Relaxed surfaces of La4PtNi3 (Pmm2)

Miller indices refer to the conventional cell with roughly a = 3.9 Å, b = 4.5 Å, c = 10.9 Å. A slab's termination, or an adsorbate's site, needn't be the most stable one. Unless it was free, the lattice is the bulk crystal's, which may come from another functional.

A (001) slab (4 La, 3 Ni and 1 Pt atoms), relaxed in r2SCAN with the first 4 atoms held:
8
Lattice="3.9082 0 0 0 4.4285 0 0 0 23.9115" pbc="T T F"
Ni 0 2.214 10.238
La 1.954 0 10.827
La 0 2.214 13.248
Ni 1.954 0 13.916
La 1.954 2.214 7.826
Pt 0 0 8.533
Ni 1.954 2.214 15.27
La 0 0 16.086

A (111) slab (16 La, 12 Ni and 4 Pt atoms), relaxed in r2SCAN with the first 16 atoms held:
32
Lattice="5.9064 0 0 2.5861 11.2193 0 0 0 25.1358" pbc="T T F"
Ni 6.274 10.416 10.649
Ni 4.981 4.989 10.698
La 3.32 11.022 10.813
La 2.027 5.558 10.852
La 3.688 2.273 11.481
La 4.981 7.895 11.484
Pt 0.734 2.846 11.636
Ni 2.027 8.54 11.659
Ni 2.395 4.224 13.527
Ni 3.688 9.651 13.477
La 6.641 10.257 13.641
La 5.348 4.793 13.68
La 1.101 1.507 14.309
La 2.395 7.13 14.313
Pt 4.055 2.081 14.464
Ni 5.348 7.774 14.487
La 3.275 0.527 8.048
La 4.557 6.247 8.109
Ni 2.983 11.189 8.232
Ni 1.588 5.709 8.282
La 6.293 2.988 8.655
La 7.563 8.606 8.706
Pt 3.366 3.532 8.802
Ni 4.648 9.247 8.938
Ni 5.74 3.516 16.242
Ni 6.95 8.941 16.189
La 4.019 9.561 16.44
La 2.77 4.083 16.463
Ni 2.775 6.998 16.9
La 4.416 0.795 17.121
Pt 1.429 1.329 17.116
La 5.808 6.428 17.099

A (212) slab (28 La, 21 Ni and 7 Pt atoms), relaxed in r2SCAN with the first 20 atoms held:
56
Lattice="9.681 0 0 1.5778 11.4049 0 0 0 27.8873" pbc="T T F"
La 1.13 3.91 12.218
La 1.919 9.625 12.214
La 3.156 0.93 12.261
La 3.944 6.49 12.308
Ni 5.97 1.806 12.913
Ni 6.759 7.329 12.972
Pt 4.733 9.341 13.249
Ni 3.944 3.556 13.277
La 6.759 4.47 13.916
La 7.548 10.186 13.912
La 8.785 1.49 13.959
La 9.574 7.05 14.006
Ni 1.919 2.367 14.611
Ni 2.708 7.89 14.67
Pt 10.363 9.902 14.947
Ni 9.574 4.117 14.974
La 2.708 5.031 15.614
La 3.496 10.746 15.61
La 4.733 2.051 15.656
La 5.522 7.611 15.703
La 3.288 5.802 8.499
La 2.349 0.098 8.573
La 10.237 8.392 8.913
La 9.534 2.757 8.973
Ni 1.777 10.881 9.583
Ni 1.253 5.118 9.666
Pt 3.248 8.529 9.745
Ni 4.411 0.778 9.864
Ni 2.438 2.829 9.861
Ni 5.33 6.375 9.982
La 6.012 9.114 10.524
La 7.224 0.361 10.633
La 5.23 3.424 10.574
La 8.044 5.921 10.711
Ni 0.397 1.297 11.118
Ni 1.171 6.924 11.179
Pt 8.793 8.809 11.445
Ni 8.032 3.051 11.464
Ni 7.48 2.856 16.466
Ni 8.319 8.446 16.495
Pt 6.276 10.504 16.71
Ni 5.472 4.688 17.013
La 8.26 5.597 17.158
La 0.565 2.49 17.344
La 9.114 11.219 17.34
La 1.575 8.085 17.412
Ni 3.429 3.23 17.933
Ni 1.255 5.177 17.912
Ni 4.815 6.68 18.149
Ni 4.327 9.037 18.059
Pt 2.333 10.944 18.211
La 6.184 2.992 18.922
La 6.812 8.695 19.026
La 3.323 0.49 19.083
La 3.289 5.339 19.535
Pt 5.994 0.113 19.798

A (112) slab (20 La, 15 Ni and 5 Pt atoms), relaxed in r2SCAN with the first 16 atoms held:
40
Lattice="5.9064 0 0 -0.7343 12.3139 0 0 0 27.6992" pbc="T T F"
Ni 0.367 8.793 11.596
La 4.981 6.147 11.83
La 3.32 9.345 11.895
Ni 2.027 6.735 12.148
Ni 2.395 2.105 12.974
La 0.367 11.595 13.112
La 5.348 2.623 13.255
Pt 3.32 12.118 13.395
Ni 3.688 7.399 14.173
La 2.395 4.753 14.407
La 0.734 7.951 14.472
Ni 5.348 5.34 14.725
Ni 5.715 0.71 15.551
La 3.688 10.201 15.689
La 2.762 1.229 15.832
Pt 0.734 10.723 15.972
La 0.372 2.336 8.021
La 4.425 5.671 8.026
Pt 3.314 3.087 8.436
Ni 1.214 4.819 8.5
Ni 2.939 10.001 9.343
La -0.069 10.612 9.345
La 1.531 7.403 9.396
Ni 4.543 8.075 9.641
Ni 5.249 3.724 10.188
La 3.622 0.677 10.38
Pt 0.672 1.09 10.673
La 2.081 3.976 10.92
La 5.69 3.398 16.693
Ni 1.111 6.165 16.941
La 4.059 6.584 17.211
Ni 2.544 3.821 17.472
Ni 2.498 11.655 18.034
La 1.069 8.923 18.283
La -0.462 12.285 18.291
Pt 3.994 9.433 18.442
Ni 4.421 3.983 19.016
Ni 0.546 2.564 19.151
La 1.386 5.007 19.517
La 3.321 1.74 19.63

A (001) slab (4 La, 3 Ni and 1 Pt atoms), relaxed in r2SCAN with the first 4 atoms held:
8
Lattice="3.9082 0 0 0 4.4285 0 0 0 24.0485" pbc="T T F"
Ni 1.954 2.214 10.035
La 0 0 10.663
La 1.954 2.214 13.222
Pt 0 0 13.815
La 0 2.214 7.833
Ni 1.954 0 8.657
Ni 0 2.214 15.46
La 1.954 0 16.208

A (121) slab (24 La, 18 Ni and 6 Pt atoms), relaxed in r2SCAN with the first 20 atoms held:
48
Lattice="8.9838 0 0 3.4004 10.9999 0 0 0 26.7495" pbc="T T F"
Pt 7.766 3.452 11.327
Ni 9.467 9.037 11.342
Ni 3.274 5.247 11.647
Ni 4.975 10.561 11.614
La 1.574 2.698 12.172
La 3.274 8.211 12.174
La 4.366 0.011 12.672
La 6.066 5.659 12.698
Pt 4.366 3.114 13.224
Ni 6.066 8.7 13.239
Ni 8.858 4.91 13.543
Ni 10.558 10.224 13.51
La 7.158 2.361 14.068
La 8.858 7.874 14.071
La 2.666 5.321 14.595
La 4.366 10.673 14.569
Pt 0.966 2.777 15.121
Ni 2.666 8.363 15.136
Ni 5.457 4.572 15.44
Ni 7.158 9.886 15.407
Ni 8.568 0.357 8.355
Ni 10.185 6.033 8.382
La 8.45 3.5 8.48
La 10.089 9.036 8.462
La 2.154 0.69 8.851
La 3.84 6.346 8.902
Pt 2.18 3.748 9.435
Ni 3.831 9.339 9.577
Ni 6.466 5.439 9.944
Ni 8.25 10.754 9.946
La 4.913 3.014 10.269
La 6.592 8.487 10.293
La 7.795 0.407 10.847
La 9.502 6.063 10.873
La 3.75 1.944 15.933
La 5.44 7.473 15.915
La 10.005 10.389 16.418
La 8.307 5.013 16.458
Ni 8.36 8.125 16.789
Pt 6.588 2.546 16.942
Ni 2.147 4.215 17.238
Ni 3.787 9.618 17.164
La 9.316 1.637 17.878
La 11.053 7.211 17.902
La 4.729 4.528 18.31
La 6.489 9.92 18.283
Ni 4.589 7.624 18.407
Pt 3.005 1.942 18.616

A (110) slab (16 La, 12 Ni and 4 Pt atoms), relaxed in r2SCAN with the first 16 atoms held:
32
Lattice="5.9064 0 0 0 10.8299 0 0 0 25.8961" pbc="T T F"
Ni 3.688 0.754 10.75
La 0.734 1.382 10.75
La 3.688 3.94 10.75
Pt 0.734 4.534 10.75
Ni 2.395 6.358 12.215
La 5.348 6.947 12.215
La 2.395 9.368 12.215
Ni 5.348 10.036 12.215
Ni 1.101 0.754 13.681
La 4.055 1.382 13.681
La 1.101 3.94 13.681
Pt 4.055 4.534 13.681
Ni 5.715 6.358 15.146
La 2.762 6.947 15.146
La 5.715 9.368 15.146
Ni 2.762 10.036 15.146
La 3.125 1.341 7.876
La 0.202 3.949 7.861
Pt 3.181 4.344 7.979
Ni 0.225 0.958 8.22
La 2.062 6.93 9.263
La 4.996 9.344 9.291
Ni 4.967 6.295 9.41
Ni 2.058 10.067 9.393
Ni 4.405 0.909 16.416
Pt 1.465 4.427 16.565
La 1.481 1.316 16.673
La 4.435 4.077 16.698
Ni 4.564 7.138 17.197
Ni 1.644 9.226 17.223
La 1.105 6.798 18.221
La 4.138 9.698 18.157

A (112) slab (20 La, 15 Ni and 5 Pt atoms), relaxed in r2SCAN with the first 16 atoms held:
40
Lattice="5.9064 0 0 -0.7343 12.3139 0 0 0 27.7477" pbc="T T F"
Ni 4.981 3.5 11.776
La 3.688 0.676 11.914
La 2.027 4.018 12.056
Pt 0.734 1.198 12.196
Ni 0.367 8.793 12.974
La 4.981 6.147 13.209
La 3.32 9.345 13.273
Ni 2.027 6.735 13.526
Ni 2.395 2.105 14.353
La 0.367 11.595 14.491
La 5.348 2.623 14.633
Pt 3.32 12.118 14.773
Ni 3.688 7.399 15.551
La 2.395 4.753 15.786
La 0.734 7.951 15.85
Ni 5.348 5.34 16.103
La 2.433 12.297 8.049
La 4.321 9.095 8.17
Ni -0.672 11.544 8.473
Ni 1.319 10.06 8.65
La 0.284 1.964 9.379
Ni 1.587 4.688 9.508
La 4.582 5.266 9.541
Pt 3.28 2.549 9.592
Ni 3.129 10.279 10.27
La 1.616 7.524 10.501
Ni 4.58 7.976 10.783
La 0.022 10.711 10.955
La 3.67 10.131 16.948
Ni 5.802 0.808 17.115
La 2.867 1.222 17.347
Pt 0.661 10.667 17.348
Ni 1.085 6.11 18.046
Ni 2.818 4.096 18.346
La -0.057 3.538 18.361
La 4.055 6.622 18.396
Ni 2.339 11.16 19.256
La 1.137 8.689 19.691
Pt 4.138 9.298 19.705
La -0.639 12.021 19.675

A (113) slab (20 La, 15 Ni and 5 Pt atoms), relaxed in r2SCAN with the first 8 atoms held:
40
Lattice="5.9064 0 0 1.8517 13.9487 0 0 0 25.4979" pbc="T T F"
La 4.981 4.504 12.379
La 2.953 11.468 12.37
Ni 6.274 7.147 12.637
Pt 5.906 11.929 12.745
Ni 2.395 0.319 12.756
Ni 2.027 5.022 12.799
La 3.32 7.634 13.033
La 5.348 0.777 13.128
La 0.335 1.41 7.906
La 4.258 8.335 7.965
Pt 3.291 1.905 8.41
La 2.374 11.362 8.45
La 4.359 4.518 8.557
Ni 1.288 9.049 8.608
Ni 5.232 10.621 8.562
Ni 1.2 3.744 8.711
La 1.475 6.354 10.036
La 5.384 13.32 9.999
Ni 3.037 9.094 10.338
Ni 5.153 2.363 10.391
Ni 4.477 6.814 10.387
Pt 2.452 13.748 10.362
La 2.058 2.593 10.991
La 5.884 9.486 10.967
La 2.398 2.656 14.47
La 6.301 9.536 14.589
Pt 3.301 10.02 14.958
Ni 5.211 3.03 15.132
Ni 3.745 5.392 15.064
Ni 1.818 12.429 15.209
La 0.821 5.762 15.426
La 4.806 12.844 15.497
Ni 1.12 3.129 16.819
Ni 3.12 1.567 16.855
La 5.97 0.822 17.018
La 3.753 7.784 16.955
Ni 4.943 10.249 16.989
Pt 6.736 8.258 17.192
La 4.022 3.888 17.455
La 1.979 10.921 17.561

A (010) slab (12 La, 9 Ni and 3 Pt atoms), relaxed in r2SCAN with the first 8 atoms held:
24
Lattice="3.9082 0 0 0 10.8299 0 0 0 26.7113" pbc="T T F"
Ni 1.954 0.794 12.249
La 1.954 3.883 12.249
Pt 0 6.296 12.249
La 0 9.448 12.249
La 0 1.461 14.463
Ni 0 4.472 14.463
La 1.954 6.89 14.463
Ni 1.954 10.076 14.463
La 0 9.513 7.83
La 1.954 4.026 7.855
Pt 0 6.32 7.991
Ni 1.954 0.755 8.193
La 0 1.506 10.045
Ni 0 4.452 9.957
La 1.954 6.966 10.038
Ni 1.954 9.946 9.99
Ni 1.954 0.872 16.707
La 1.954 3.807 16.657
Pt 0 6.328 16.725
La 0 9.383 16.662
Ni 1.954 10.109 18.544
Ni 0 4.449 18.586
La 0 1.353 18.901
La 1.954 6.691 18.878

A (105) slab (24 La, 18 Ni and 6 Pt atoms), relaxed in r2SCAN with the first 20 atoms held:
48
Lattice="4.4285 0 0 0 22.3416 0 0 0 28.4368" pbc="T T F"
La 2.214 4.541 12.048
La 2.214 15.706 12.037
La 0 9.338 12.641
La 0 20.582 12.772
Ni 2.214 7.324 13.039
Ni 2.214 18.587 13.204
Pt 0 14.284 13.503
Ni 0 3.156 13.58
La 2.214 1.123 13.943
La 2.214 12.287 13.931
La 0 5.92 14.535
La 0 17.163 14.667
Ni 2.214 3.906 14.933
Ni 2.214 15.168 15.099
Pt 0 10.866 15.398
Ni 0 22.079 15.474
La 2.214 8.869 15.826
La 2.214 20.046 15.837
La 0 2.501 16.43
La 0 13.745 16.561
La 2.214 0.105 8.224
Pt 0 2.034 8.233
La 0 4.766 8.918
Ni 2.214 3.053 9.47
Pt 0 21.098 9.774
La 2.214 19.06 10.117
La 2.214 7.953 10.16
Ni 0 9.96 10.19
La 0 12.512 10.672
La 0 1.547 10.983
Ni 2.214 10.819 11.215
Ni 2.214 21.87 11.276
Ni 0 6.536 11.427
Pt 0 17.768 11.715
Ni 2.214 0.368 16.656
Pt 0 7.33 17.284
Ni 2.214 11.78 17.275
Ni 0 18.846 17.409
La 2.214 16.759 17.568
La 2.214 5.628 17.881
Ni 2.214 8.393 18.34
La 0 21.537 18.349
La 0 10.336 18.448
Ni 2.214 19.419 18.613
Ni 0 15.383 19.119
La 2.214 13.666 19.717
Ni 2.214 16.285 20.064
La 0 18.153 20.197

A (131) slab (32 La, 24 Ni and 8 Pt atoms), relaxed in r2SCAN with the first 24 atoms held:
64
Lattice="11.5135 0 0 -3.9799 11.8845 0 0 0 27.088" pbc="T T F"
Ni 7.579 11.352 11.93
La -1.354 5.608 12.009
La 4.545 5.655 12.028
Ni 2 11.412 11.953
La 3.043 0.472 12.333
La 8.812 0.476 12.334
Pt 1.612 6.601 12.408
Ni 7.45 6.628 12.419
Ni 4.654 2.939 13.323
Ni 10.233 2.879 13.299
La -2.68 9.019 13.379
La 3.218 9.067 13.398
La 1.716 3.883 13.702
La 7.486 3.887 13.704
Pt 0.285 10.012 13.778
Ni 6.124 10.04 13.789
La -0.027 0.546 14.749
Ni 8.906 6.291 14.669
Ni 3.327 6.35 14.693
La 5.871 0.594 14.768
Pt 2.938 1.539 15.147
La 0.39 7.294 15.072
La 6.159 7.299 15.074
Ni 8.777 1.567 15.158
La 3.176 1.98 8.331
La 8.948 2.022 8.334
Ni 0.248 0.939 8.389
Ni 6.156 1.073 8.377
La -2.658 10.611 9.254
La 3.226 10.675 9.287
Ni -1.358 4.425 9.514
Ni 4.644 4.57 9.546
La 1.859 5.643 9.604
La 7.57 5.644 9.555
Pt 0.27 11.622 9.704
Ni 6.09 11.705 9.821
La 0.072 2.227 10.698
La 5.967 2.282 10.717
Ni 8.775 8.01 10.741
Ni 3.167 8.127 10.703
Pt 2.922 3.215 10.966
Ni 8.723 3.233 11.025
La 0.362 8.975 10.981
La 6.09 8.992 11.008
La -1.287 3.928 16.043
La 4.58 3.977 16.071
Ni 1.984 9.722 16.114
Ni 7.671 9.708 16.077
Ni 7.551 4.9 16.332
La -1.077 10.662 16.409
La 4.735 10.687 16.388
Pt 1.705 4.946 16.468
Ni 4.633 1.216 17.334
Ni 10.299 1.24 17.267
La 8.776 7.292 17.507
La 3.113 7.392 17.521
Ni 6.189 8.534 17.544
Pt 0.286 8.426 17.703
La 1.671 2.297 17.826
La 7.476 2.304 17.843
Ni 8.604 0.128 18.679
La 1.698 10.97 18.744
La 7.393 10.928 18.77
Pt -1.271 11.863 18.948
